Relaxed structures: LaH2F

A uniaxial stress strained LaH2F along [11-20]. Positive strain is tensile. Indices refer to the conventional cell of the ordered crystal (P6/mmm). The atoms and the rest of the lattice relaxed, so that the only stress is the imposed one.

LaH2F (P6/mmm), -1% uniaxial strain along [11-20], relaxed in PBEsol:
{"group": "Cmmm", "cell": {"a": 4.102, "b": 7.198, "c": 4.615}, "sites": [["F", "2a", 0, 0, 0], ["H", "4j", 0, 0.3322, 0.5], ["La", "2d", 0, 0, 0.5]]}

LaH2F (P6/mmm), -2% uniaxial strain along [11-20], relaxed in PBEsol:
{"group": "Cmmm", "cell": {"a": 4.06, "b": 7.221, "c": 4.616}, "sites": [["F", "2a", 0, 0, 0], ["H", "4j", 0, 0.331, 0.5], ["La", "2d", 0, 0, 0.5]]}

LaH2F (P6/mmm), -3% uniaxial strain along [11-20], relaxed in PBEsol:
{"group": "Cmmm", "cell": {"a": 4.019, "b": 7.245, "c": 4.618}, "sites": [["F", "2a", 0, 0, 0], ["H", "4j", 0, 0.3297, 0.5], ["La", "2d", 0, 0, 0.5]]}

LaH2F (P6/mmm), -3% uniaxial strain along [11-20], other dimensions held, relaxed in PBEsol:
{"group": "Cmmm", "cell": {"a": 4.019, "b": 7.176, "c": 4.614}, "sites": [["F", "2a", 0, 0, 0], ["H", "4j", 0, 0.3305, 0.5], ["La", "2d", 0, 0, 0.5]]}
